Relaxed surfaces of K2Ba4TeNi5O18 (P-3m1)

Miller indices refer to the conventional cell with roughly a = 5.7 Å, c = 14.6 Å. A slab's termination, or an adsorbate's site, needn't be the most stable one. Unless it was free, the lattice is the bulk crystal's, which may come from another functional.

A (10-10) slab (12 Ba, 6 K, 15 Ni, 54 O and 3 Te atoms), relaxed in r2SCAN+U:
90
Lattice="5.6893 0 0 0 14.6059 0 0 0 28.9388" pbc="T T F"
K 0 1.815 7.846
O 2.845 1.437 7.934
O 2.845 11.014 8.132
Ba 0 6.257 8.185
O 2.845 6.295 8.153
Ba 0 11.066 8.173
O 1.571 13.437 8.713
O 4.119 13.437 8.713
O 1.591 3.91 8.811
O 4.098 3.91 8.811
O 1.568 8.654 8.89
O 4.121 8.654 8.89
Te 2.845 0.146 9.359
Ni 2.845 2.695 9.424
Ni 2.845 5.076 9.531
Ni 2.845 12.231 9.493
Ni 2.845 7.47 9.573
Ni 2.845 9.835 9.561
O 1.579 1.423 10.111
O 4.11 1.423 10.111
O 1.593 6.261 10.291
O 4.096 6.261 10.291
O 1.614 11.074 10.258
O 4.076 11.074 10.258
O 2.845 3.798 10.913
O 2.845 13.56 10.891
O 2.845 8.674 11.031
K 0 13.468 11.144
Ba 0 3.572 11.181
Ba 0 8.559 11.279
K 2.845 1.403 12.734
Ba 2.845 6.129 12.825
Ba 2.845 11.113 12.813
O 0 1.261 12.997
O 0 6.118 13.018
O 0 10.896 13.071
O 1.229 3.705 13.743
O 4.46 3.705 13.743
O 1.248 8.502 13.772
O 4.441 8.502 13.772
O 1.262 13.329 13.75
O 4.427 13.329 13.75
Ni 0 4.921 14.447
Te 0 0 14.469
Ni 0 2.533 14.455
Ni 0 7.303 14.469
Ni 0 9.685 14.492
Ni 0 12.073 14.484
O 1.262 1.277 15.189
O 4.427 1.277 15.189
O 1.248 6.103 15.167
O 4.441 6.103 15.167
O 1.229 10.901 15.196
O 4.46 10.901 15.196
O 0 3.71 15.867
O 0 8.487 15.921
O 0 13.345 15.942
Ba 2.845 3.493 16.126
Ba 2.845 8.477 16.114
K 2.845 13.203 16.205
Ba 0 6.046 17.66
K 0 1.138 17.795
Ba 0 11.034 17.758
O 2.845 5.932 17.908
O 2.845 1.046 18.048
O 2.845 10.808 18.026
O 1.593 8.345 18.648
O 4.096 8.345 18.648
O 1.614 3.532 18.681
O 4.076 3.532 18.681
O 1.579 13.183 18.828
O 4.11 13.183 18.828
Ni 2.845 2.374 19.446
Ni 2.845 4.771 19.378
Ni 2.845 7.136 19.365
Ni 2.845 9.53 19.408
Ni 2.845 11.911 19.515
Te 2.845 14.46 19.58
O 1.568 5.952 20.049
O 4.121 5.952 20.049
O 1.591 10.696 20.128
O 4.098 10.696 20.128
O 1.571 1.169 20.226
O 4.119 1.169 20.226
Ba 0 3.539 20.766
O 2.845 3.592 20.807
Ba 0 8.349 20.754
O 2.845 8.311 20.786
O 2.845 13.169 21.005
K 0 12.79 21.093

A (10-12) slab (12 Ba, 6 K, 15 Ni, 54 O and 3 Te atoms), relaxed in r2SCAN+U:
90
Lattice="5.6893 0 0 0 17.6192 0 0 0 28.0123" pbc="T T F"
O 0.692 8.493 7.949
O 4.998 8.493 7.949
O 2.845 2.96 7.981
Ni 0 10.166 8.074
Ba 0 3.561 8.267
Ni 2.845 1.182 8.529
O 1.279 11.472 8.589
O 4.411 11.472 8.589
O 2.845 17.093 8.694
K 2.845 13.861 8.972
O 0 14.03 9.384
Ba 0 17.005 9.479
O 1.542 1.794 9.703
O 4.147 1.794 9.703
Ni 2.845 3.211 9.843
Te 0 12.04 9.885
O 1.596 4.584 9.974
O 4.094 4.584 9.974
K 2.845 10.286 10.548
Ba 0 7.659 10.712
O 2.845 7.051 10.779
O 0 10.402 10.797
Ni 2.845 5.225 11.21
O 1.265 12.866 11.163
O 4.424 12.866 11.163
Ni 0 14.249 11.251
O 1.233 15.65 11.381
O 4.456 15.65 11.381
O 2.845 3.403 11.715
O 0 0.387 12.139
Ba 2.845 0.577 12.059
Ba 0 3.58 12.182
O 1.62 5.838 12.486
O 4.069 5.838 12.486
Ni 2.845 7.214 12.599
O 1.59 8.664 12.702
O 4.099 8.664 12.702
Ni 0 16.203 12.654
Ba 2.845 14.082 13.084
O 0 14.408 13.129
K 0 11.433 13.322
O 2.845 11.216 13.475
O 1.252 16.779 13.924
O 4.437 16.779 13.924
Ni 0 0.543 14.006
Te 2.845 9.352 14.006
O 1.252 1.926 14.088
O 4.437 1.926 14.088
O 2.845 7.489 14.538
K 0 7.271 14.69
O 0 4.296 14.883
Ba 2.845 4.622 14.929
O 1.59 10.041 15.31
O 4.099 10.041 15.31
Ni 0 2.502 15.359
Ni 2.845 11.491 15.413
O 1.62 12.867 15.527
O 4.069 12.867 15.527
Ba 0 15.125 15.83
O 0 0.698 15.874
Ba 2.845 0.508 15.953
O 2.845 15.301 16.298
O 1.233 3.055 16.631
O 4.456 3.055 16.631
Ni 0 4.455 16.761
O 1.265 5.839 16.849
O 4.424 5.839 16.849
Ni 2.845 13.48 16.802
O 0 8.303 17.216
O 2.845 11.654 17.233
Ba 0 11.046 17.301
K 2.845 8.419 17.464
O 1.596 14.12 18.039
O 4.094 14.12 18.039
Te 0 6.664 18.128
Ni 2.845 15.494 18.17
O 1.542 16.91 18.309
O 4.147 16.91 18.309
Ba 0 1.7 18.533
O 0 4.675 18.628
K 2.845 4.844 19.04
O 2.845 1.612 19.318
O 1.279 7.233 19.424
O 4.411 7.233 19.424
Ni 2.845 17.523 19.483
Ba 0 15.144 19.746
Ni 0 8.539 19.938
O 2.845 15.744 20.032
O 0.692 10.212 20.064
O 4.998 10.212 20.064

A (10-14) slab (16 Ba, 8 K, 20 Ni, 72 O and 4 Te atoms), relaxed in r2SCAN+U with the first 44 atoms held:
120
Lattice="5.6893 0 0 0 24.5306 0 0 0 27.549" pbc="T T F"
O 1.247 3.06 11.778
O 4.442 3.06 11.778
O 1.616 23.352 11.934
O 4.073 23.352 11.934
K 2.845 14.445 12.14
O 0 14.683 12.148
Ni 0 4.348 12.308
Te 0 16.614 12.308
O 0 18.544 12.467
K 2.845 18.782 12.475
O 1.616 9.875 12.681
O 4.073 9.875 12.681
O 1.247 5.637 12.838
O 4.442 5.637 12.838
Ni 2.845 11.146 13.206
Ba 0 21.378 13.22
O 2.845 21.642 13.201
Ba 0 1.006 13.315
Ni 2.845 23.504 13.33
O 2.845 0.836 13.425
O 1.584 12.479 13.782
O 4.105 12.479 13.782
O 1.261 16.789 13.767
O 4.429 16.789 13.767
O 0 3.902 14.123
Ba 2.845 3.732 14.234
Ni 0 5.765 14.219
O 0 7.626 14.348
Ba 2.845 7.89 14.329
Ni 0 18.122 14.343
O 1.598 23.632 14.711
O 4.091 23.632 14.711
O 1.229 19.394 14.868
O 4.46 19.394 14.868
K 0 10.487 15.074
O 2.845 10.725 15.082
Ni 2.845 0.39 15.241
Te 2.845 12.655 15.241
O 2.845 14.585 15.401
K 0 14.823 15.409
O 1.229 5.916 15.615
O 4.46 5.916 15.615
O 1.598 1.679 15.771
O 4.091 1.679 15.771
O 0.704 0.117 7.61
O 4.985 0.117 7.61
O 0 11.992 8.243
Ni 0 1.586 8.44
Ni 0 13.695 8.374
O 2.128 6.848 8.516
O 3.561 6.848 8.516
O 0 15.602 8.451
Ba 2.845 11.719 8.734
Ba 2.845 16.141 8.826
O 1.252 2.784 9.021
O 4.437 2.784 9.021
O 2.845 18.773 9.103
Te 2.845 20.685 9.13
Ni 2.845 8.307 9.334
O 2.845 22.787 9.609
O 1.349 13.913 9.665
O 4.341 13.913 9.665
K 0 18.738 9.735
K 0 22.98 9.659
O 1.613 9.592 9.905
O 4.076 9.592 9.905
Ba 2.845 4.774 10.148
O 0 1.069 10.165
Ni 0 15.122 10.222
Ba 2.845 0.919 10.395
Ni 0 2.965 10.376
O 0 4.806 10.522
O 1.574 20.828 10.591
O 4.115 20.828 10.591
O 1.279 16.526 10.885
O 4.41 16.526 10.885
O 2.845 7.84 11.179
Ni 2.845 9.701 11.28
Ni 2.845 22.14 11.323
Ba 0 7.71 11.366
O 2.845 11.586 11.41
Ba 0 11.846 11.39
O 0 17.683 16.139
Ni 0 7.128 16.226
Ba 2.845 17.423 16.159
Ba 2.845 21.559 16.183
Ni 0 19.568 16.269
O 0 21.429 16.37
O 1.565 12.743 16.664
O 4.124 12.743 16.664
O 1.271 8.441 16.958
O 4.418 8.441 16.958
O 2.845 24.462 17.027
Ni 2.845 1.774 17.173
Ba 0 3.819 17.154
Ni 2.845 14.146 17.327
O 2.845 3.67 17.384
Ba 0 24.495 17.401
O 1.231 19.677 17.644
O 4.458 19.677 17.644
K 2.845 10.531 17.814
K 2.845 6.288 17.89
O 0 6.482 17.94
O 1.496 15.355 17.884
O 4.193 15.355 17.884
Ni 0 20.961 18.215
Te 0 8.583 18.419
O 0 10.496 18.446
O 1.592 1.954 18.528
O 4.097 1.954 18.528
Ba 0 13.128 18.723
Ba 0 17.55 18.815
O 0.717 22.42 19.033
O 4.973 22.42 19.033
Ni 2.845 3.152 19.109
O 2.845 13.666 19.098
Ni 2.845 15.574 19.175
O 2.845 17.277 19.305
O 2.141 4.622 19.939
O 3.549 4.622 19.939

A (01-14) slab (16 Ba, 8 K, 20 Ni, 72 O and 4 Te atoms), relaxed in r2SCAN+U with the first 47 atoms held:
120
Lattice="5.6893 0 0 0 24.5306 0 0 0 27.1648" pbc="T T F"
Ni 2.845 9.724 11.384
O 2.845 20.163 11.403
Ba 0 24.017 11.406
O 1.247 4.216 11.75
O 4.442 4.216 11.75
O 1.598 8.439 11.909
O 4.091 8.439 11.909
Ni 0 2.932 12.274
Ba 2.845 13.168 12.253
O 0 17.023 12.255
Ni 0 15.105 12.398
O 0 13.263 12.5
K 2.845 17.084 12.485
O 1.584 21.917 12.703
O 4.105 21.917 12.703
O 1.229 1.64 12.825
O 4.46 1.64 12.825
O 2.845 10.174 13.195
Ba 0 6.284 13.267
Ni 2.845 8.307 13.296
Ba 0 10.329 13.326
Te 2.845 20.572 13.296
O 2.845 6.44 13.398
O 1.229 14.973 13.767
O 4.46 14.973 13.767
O 1.584 19.227 13.889
O 4.105 19.227 13.889
O 0 3.35 14.092
K 2.845 24.06 14.107
Ni 0 1.509 14.194
Ba 2.845 3.445 14.339
Ni 0 13.682 14.318
O 0 24.122 14.337
O 1.598 8.175 14.683
O 4.091 8.175 14.683
O 1.247 12.397 14.843
O 4.442 12.397 14.843
Ni 2.845 6.89 15.208
Ba 0 17.127 15.186
O 2.845 20.981 15.189
Ni 2.845 19.063 15.332
O 2.845 17.222 15.434
K 0 21.043 15.419
O 1.261 1.345 15.637
O 4.429 1.345 15.637
O 1.616 5.599 15.759
O 4.073 5.599 15.759
O 0.707 7.198 7.58
O 4.982 7.198 7.58
O 0 19.717 7.918
O 1.607 11.321 8.2
O 4.082 11.321 8.2
Ni 0 18.075 8.265
Ni 0 5.736 8.425
O 2.129 0.431 8.499
O 3.56 0.431 8.499
O 0 16.136 8.481
K 2.845 15.295 8.565
Ba 2.845 19.957 8.74
O 1.251 4.551 9.001
O 4.438 4.551 9.001
Ba 0 9.432 9.158
Ni 2.845 23.49 9.289
Ni 2.845 11.21 9.479
O 2.845 9.27 9.599
K 0 13.029 9.56
O 2.845 13.012 9.61
O 1.304 17.927 9.754
O 4.385 17.927 9.754
O 1.631 22.197 9.872
O 4.058 22.197 9.872
Ba 2.845 2.593 10.069
O 0 6.275 10.134
Ba 2.845 6.543 10.31
Te 0 16.606 10.333
Ni 0 4.35 10.358
O 0 2.504 10.483
O 1.591 10.994 10.904
O 4.098 10.994 10.904
O 1.258 15.272 10.973
O 4.431 15.272 10.973
K 0 20.12 11.137
O 2.845 23.936 11.117
Ni 2.845 22.093 11.243
Ba 2.845 10.321 16.06
Ni 0 12.244 16.238
O 0 14.128 16.154
Ba 2.845 14.301 16.171
O 0 10.367 16.347
Te 0 24.484 16.25
O 1.611 18.977 16.698
O 4.078 18.977 16.698
O 1.33 23.182 16.745
O 4.359 23.182 16.745
K 0 3.574 16.989
O 2.845 7.436 16.986
Ni 2.845 5.507 17.133
Ba 0 7.469 17.097
Ni 2.845 17.678 17.292
O 1.23 12.12 17.629
O 4.459 12.12 17.629
O 1.51 16.457 17.829
O 4.179 16.457 17.829
Ba 2.845 21.279 17.787
K 2.845 0.828 18.025
O 0 0.341 18.138
Ni 0 10.831 18.182
Ni 0 22.953 18.336
O 1.554 5.232 18.497
O 4.136 5.232 18.497
O 0 21.21 18.625
Ba 0 14.258 18.774
Ba 0 18.63 18.803
O 0.716 9.35 18.977
O 4.974 9.35 18.977
O 2.845 18.173 19.094
Ni 2.845 16.255 19.171
O 2.845 14.559 19.324
O 2.845 2.915 19.545
Te 2.845 4.707 19.799

A (11-24) slab (20 Ba, 10 K, 25 Ni, 90 O and 5 Te atoms), relaxed in r2SCAN+U with the first 62 atoms held:
150
Lattice="9.8541 0 0 0 18.515 0 0 0 28.2099" pbc="T T F"
Ni 0 2.265 11.861
Ba 1.642 6.958 11.911
Te 0 11.522 11.861
O 3.508 16.199 11.898
O 9.134 0.557 12.111
O 0.728 9.74 12.07
O 5.655 9.541 12.325
O 4.207 0.341 12.388
Ni 4.927 7.775 12.548
Ba 3.285 3.196 12.586
O 8.414 3.206 12.594
O 1.456 12.53 12.646
Ni 4.927 17.154 12.643
K 6.569 12.647 12.737
O 4.218 6.09 12.793
O 5.637 15.444 12.868
O 9.145 5.852 13.098
K 8.212 8.65 13.229
O 0.709 15.206 13.173
Ni 0 4.142 13.323
O 3.471 8.766 13.32
Ni 0 13.521 13.418
Ba 1.642 18.1 13.379
O 6.367 18.09 13.372
O 0.72 2.44 13.578
O 9.126 11.755 13.64
O 5.647 2.224 13.855
O 4.199 11.556 13.895
Ni 4.927 0.516 14.105
O 1.419 5.097 14.068
Te 4.927 9.774 14.105
Ba 3.285 14.339 14.055
O 8.435 14.451 14.142
Ba 6.569 5.209 14.155
O 5.655 7.991 14.314
O 4.207 17.324 14.355
O 0.728 7.793 14.569
O 9.134 17.108 14.632
Ba 8.212 1.448 14.83
O 3.487 1.458 14.838
Ni 0 6.027 14.792
O 6.383 10.782 14.89
Ni 0 15.406 14.887
O 9.145 4.342 15.037
K 1.642 10.898 14.981
O 0.709 13.695 15.112
O 4.218 4.104 15.342
O 5.637 13.458 15.417
K 3.285 6.901 15.473
Ni 4.927 2.394 15.567
O 8.398 7.018 15.564
O 1.44 16.342 15.616
Ba 6.569 16.352 15.623
Ni 4.927 11.773 15.662
O 5.647 0.692 15.822
O 4.199 10.007 15.884
O 0.72 0.476 16.099
O 9.126 9.808 16.14
O 6.346 3.349 16.312
Te 0 8.026 16.349
Ba 8.212 12.59 16.299
Ni 0 17.283 16.349
O 4.213 3.539 7.94
O 5.167 0.248 8.17
Ni 5.026 1.938 8.283
K 6.567 16.477 8.348
O 3.508 12.749 8.368
O 0.847 0.263 8.703
O 9.126 15.573 8.819
Ni 9.822 17.097 8.902
O 6.329 3.006 8.954
Ba 1.754 2.996 9.079
O 5.596 5.625 9.381
O 4.174 15.166 9.408
O 0.498 7.977 9.483
K 1.254 13.855 9.526
Ni 4.887 3.952 9.611
Te 4.763 13.236 9.584
O 8.445 18.046 9.606
O 5.524 11.565 9.836
Ba 3.27 17.905 9.832
O 4.185 2.112 9.882
Ba 6.405 9.148 9.919
O 9.081 7.77 10.146
O 0.647 11.285 10.061
O 9.176 2.142 10.153
Ni 9.62 9.539 10.18
O 6.29 14.26 10.272
Ni 0.026 0.425 10.362
O 3.433 4.879 10.365
Ba 7.989 4.925 10.503
O 0.715 17.19 10.565
O 4.204 7.638 10.871
O 5.658 16.956 10.93
Ni 4.875 5.882 11.042
Ba 6.65 1.223 11.107
O 1.468 1.339 11.147
O 8.319 10.542 11.124
Ni 4.901 15.279 11.13
K 3.147 10.686 11.193
O 4.086 13.535 11.347
O 5.606 4.186 11.351
O 0.71 3.994 11.57
O 9.135 13.334 11.679
Ba 8.267 15.97 11.697
O 6.337 6.862 11.756
Ba 1.587 3.578 16.513
O 0.719 6.214 16.531
O 3.518 12.686 16.454
O 9.144 15.554 16.64
O 5.768 6.013 16.863
O 4.248 15.362 16.859
K 6.707 8.862 17.016
Ni 4.953 4.269 17.08
O 1.536 9.006 17.086
O 8.386 18.209 17.063
Ba 3.204 18.324 17.103
Ni 4.979 13.666 17.168
O 4.196 2.592 17.28
O 5.65 11.91 17.339
O 9.139 2.358 17.645
Ba 1.865 14.623 17.707
Ni 9.828 0.608 17.848
O 6.421 14.669 17.845
O 3.564 5.288 17.938
Ni 0.234 10.009 18.03
O 9.207 8.263 18.149
O 0.773 11.778 18.064
O 0.678 17.406 18.057
Ba 3.449 10.4 18.291
O 5.67 17.436 18.328
Ba 6.584 1.643 18.377
O 4.33 7.983 18.374
O 1.409 1.502 18.604
Te 5.091 6.312 18.626
Ni 4.967 15.596 18.599
K 8.6 5.693 18.684
O 9.356 11.571 18.727
O 5.68 4.382 18.802
O 4.258 13.923 18.829
Ba 8.1 16.551 19.131
Ni 0.032 2.451 19.308
O 3.525 16.542 19.256
O 0.728 3.975 19.391
O 9.007 0.77 19.507
O 6.346 6.799 19.842
K 3.287 3.071 19.862
Ni 4.829 17.61 19.927
O 4.687 0.785 20.04
O 5.641 16.009 20.269

A (10-12) slab (12 Ba, 6 K, 15 Ni, 54 O and 3 Te atoms), relaxed in r2SCAN+U with the first 38 atoms held:
90
Lattice="5.6893 0 0 0 17.6192 0 0 0 29.5021" pbc="T T F"
O 1.616 0.718 12.155
O 4.073 0.718 12.155
O 0 6.238 12.527
Ba 0 3.238 12.729
Ba 2.845 6.114 12.688
O 2.845 3.114 12.89
O 1.229 8.634 13.263
O 4.46 8.634 13.263
Ni 0 10.008 13.334
Ni 2.845 1.326 13.42
O 1.261 11.456 13.433
O 4.429 11.456 13.433
O 2.845 17.147 13.919
Ba 0 16.905 14.025
K 2.845 14.208 14.187
O 0 13.981 14.259
O 1.598 1.907 14.68
O 4.091 1.907 14.68
Ni 2.845 3.298 14.751
O 1.598 4.69 14.822
O 4.091 4.69 14.822
Te 0 12.108 14.751
O 0 10.235 15.243
K 2.845 10.008 15.315
Ba 0 7.311 15.477
O 2.845 7.069 15.583
Ni 2.845 5.271 16.082
O 1.261 12.76 16.069
O 4.429 12.76 16.069
Ni 0 14.208 16.168
O 1.229 15.582 16.239
O 4.46 15.582 16.239
O 2.845 3.482 16.612
Ba 2.845 0.483 16.814
Ba 0 3.358 16.773
O 0 0.359 16.975
O 1.616 5.878 17.347
O 4.073 5.878 17.347
O 0.711 0.507 7.649
O 4.978 0.507 7.649
Ni 0 2.156 7.944
O 1.258 3.488 8.099
O 4.431 3.488 8.099
Ba 2.845 5.718 8.73
O 0 5.837 8.831
Ni 0 4.082 9.321
O 0 2.21 9.734
Ba 2.845 2.066 9.955
K 0 17.175 10.117
O 2.845 16.988 10.158
Te 2.845 14.816 10.455
O 1.26 4.644 10.604
O 4.429 4.644 10.604
Ni 0 6.054 10.662
O 1.258 7.426 10.754
O 4.431 7.426 10.754
O 2.845 13.018 11.077
O 0 9.858 11.518
Ba 2.845 10.097 11.547
K 0 13.148 11.595
O 1.576 15.489 11.766
O 4.113 15.489 11.766
Ni 0 8.025 11.972
Ni 2.845 16.975 11.99
Ni 2.845 7.241 17.512
Ni 0 16.191 17.53
O 1.576 8.727 17.736
O 4.113 8.727 17.736
K 0 11.068 17.907
Ba 2.845 14.119 17.955
O 0 14.358 17.984
O 2.845 11.198 18.425
O 1.258 16.79 18.748
O 4.431 16.79 18.748
Ni 0 0.543 18.84
O 1.26 1.953 18.898
O 4.429 1.953 18.898
Te 2.845 9.4 19.047
O 2.845 7.228 19.344
K 0 7.041 19.385
Ba 2.845 4.53 19.548
O 0 4.386 19.768
Ni 0 2.515 20.181
O 0 0.76 20.671
Ba 2.845 0.879 20.773
O 1.258 3.108 21.403
O 4.431 3.108 21.403
Ni 0 4.44 21.558
O 0.711 6.09 21.853
O 4.978 6.09 21.853

A (01-11) slab (12 Ba, 6 K, 15 Ni, 54 O and 3 Te atoms), relaxed in r2SCAN+U with the first 34 atoms held:
90
Lattice="5.6893 0 0 -2.8446 15.4146 0 0 0 29.4602" pbc="T T F"
Ni 0 14.589 12.223
Ba 2.845 8.426 12.569
O -1.247 10.97 12.684
O 1.247 10.97 12.684
O 0 8.479 12.765
Ni 0 12.324 12.987
O 2.845 0.83 13.201
O -1.229 13.699 13.272
O 1.229 13.699 13.272
K 0 0.749 13.425
Ni 0 10.07 13.747
K 2.845 3.975 14.07
O 1.229 6.44 14.223
O 4.46 6.44 14.223
O 0 3.895 14.294
Ni 0 7.815 14.508
O 0 11.66 14.73
O -1.247 9.169 14.811
O 1.247 9.169 14.811
Ba 2.845 11.713 14.926
Ni 0 5.551 15.272
Ba 0 14.657 15.667
O 1.261 1.707 15.8
O 4.429 1.707 15.8
O 2.845 14.593 15.924
Te 0 3.15 16.082
O 0 7.121 16.24
O 1.261 4.593 16.363
O 4.429 4.593 16.363
Ba 2.845 7.057 16.497
Ni 0 0.749 16.892
Ba 0 10.001 17.237
O -1.598 12.545 17.353
O 1.598 12.545 17.353
Ba 0 7.24 8.056
O -1.607 9.505 8.144
O 1.607 9.505 8.144
O 2.845 7.044 8.167
Ni 2.845 10.859 8.284
O -1.717 12.362 8.381
O 1.717 12.362 8.381
O 2.845 13.275 8.464
K 0 14.383 8.861
Ni 2.845 8.606 9.17
K 0 2.744 9.349
O 2.845 2.246 9.566
O 1.608 4.928 9.55
O 4.082 4.928 9.55
Ni 2.845 6.288 9.843
O 1.574 7.635 10.205
O 4.115 7.635 10.205
O 2.845 10.186 10.246
Ba 0 10.111 10.307
Ni 2.845 3.988 10.537
O 1.589 0.097 11.118
O 4.1 0.097 11.118
Ba 2.845 12.799 11.192
O 0 13.002 11.247
Te 2.845 1.572 11.368
O 1.575 3.001 11.637
O 4.114 3.001 11.637
O 2.845 5.51 11.567
Ba 0 5.526 11.8
O 2.845 10.048 17.465
Ni 2.845 13.894 17.656
O 0 2.416 17.894
K 2.845 2.357 17.928
O -1.611 15.279 17.946
O 1.611 15.279 17.946
Ni 2.845 11.63 18.45
K 0 5.479 18.742
O 1.614 7.97 18.942
O 4.075 7.97 18.942
O 2.845 4.733 18.992
Ni 2.845 9.368 19.241
O 2.845 13.284 19.403
O -1.577 10.727 19.479
O 1.577 10.727 19.479
Ba 0 13.161 19.519
Ni 2.845 7.07 20.011
Ba 0 0.735 20.161
O 2.845 0.104 20.842
Te 2.845 4.602 20.822
Ba 0 8.55 20.949
O 1.574 6.042 21.011
O 4.115 6.042 21.011
O 2.845 8.761 20.987
Ni 2.845 1.8 21.152
O 1.624 3.128 21.185
O 4.066 3.128 21.185

A (10-13) slab (12 Ba, 6 K, 15 Ni, 54 O and 3 Te atoms), relaxed in r2SCAN+U with the first 37 atoms held:
90
Lattice="5.6893 0 0 2.8446 20.7802 0 0 0 26.2884" pbc="T T F"
O 1.616 3.648 11.363
O 4.073 3.648 11.363
O 4.091 17.553 11.431
O 7.287 17.553 11.431
O 4.429 10.646 11.462
O 6.95 10.646 11.462
Ni 2.845 4.981 11.703
Ni 5.689 12.047 11.844
Ni 2.845 18.904 11.773
O 1.584 6.381 12.085
O 4.105 6.381 12.085
O 4.091 20.255 12.116
O 7.287 20.255 12.116
O 4.46 13.38 12.184
O 6.918 13.38 12.184
Ba 2.845 15.738 13.242
O 5.689 1.657 13.33
Ba 2.845 1.916 13.274
O 2.845 8.695 13.39
K 5.689 8.932 13.364
O 5.689 15.585 13.376
Te 2.845 6.761 13.505
Ni 5.689 13.727 13.544
Ni 2.845 20.576 13.466
K 5.689 4.591 13.646
O 2.845 4.828 13.62
O 2.845 18.719 13.634
Ba 2.845 11.607 13.736
O 5.689 11.866 13.68
Ba 5.689 18.565 13.768
O 1.229 0.143 14.826
O 4.46 0.143 14.826
O 1.584 7.142 14.925
O 4.105 7.142 14.925
O 4.442 14.049 14.894
O 6.936 14.049 14.894
Ni 5.689 1.476 15.166
O 4.998 7.018 7.556
O 6.413 7.003 7.587
O 2.849 0.097 7.713
Ni 5.695 8.575 8.162
Ni 2.845 1.66 8.265
Ni 2.845 15.804 8.313
O 4.413 9.923 8.637
O 6.968 9.935 8.636
O 1.629 2.981 8.66
O 4.06 2.982 8.66
O 4.209 16.877 8.735
O 7.17 16.877 8.735
Ba 5.689 5.287 9.632
K 2.845 12.178 9.675
Ba 5.689 19.182 9.694
O 2.845 5.154 9.887
O 2.845 19.075 9.934
Ni 2.845 3.312 9.99
Te 5.69 10.284 10.005
O 5.688 12.251 9.958
O 2.845 15.22 9.956
Ni 2.845 17.247 10.049
O 2.845 1.375 10.057
K 2.846 8.073 10.073
O 5.698 8.322 10.108
Ba 5.689 1.492 10.502
Ba 5.689 15.311 10.502
Ni 2.833 8.541 15.321
Ni 5.696 15.392 15.279
O 1.222 2.817 15.546
O 4.466 2.816 15.545
O 4.103 9.849 15.556
O 4.388 16.709 15.664
O 7.008 16.707 15.652
O 1.635 9.884 15.754
Ba 5.782 11.892 16.487
Ba 2.848 19.297 16.47
K 2.842 4.962 16.604
O 5.685 5.129 16.674
O 2.972 12.061 16.836
Ba 2.891 14.61 16.92
Ni 5.705 17.096 16.934
O 5.689 1.205 16.998
Ba 5.662 7.781 17.046
Ni 3.148 10.247 17.015
O 5.703 18.806 16.954
Te 5.688 3.297 17.115
O 2.947 8.37 17.139
O 5.706 15.202 17.138
K 2.844 1.264 17.353
O 4.559 10.279 18.052
O 1.421 3.301 18.295
O 4.265 3.299 18.296
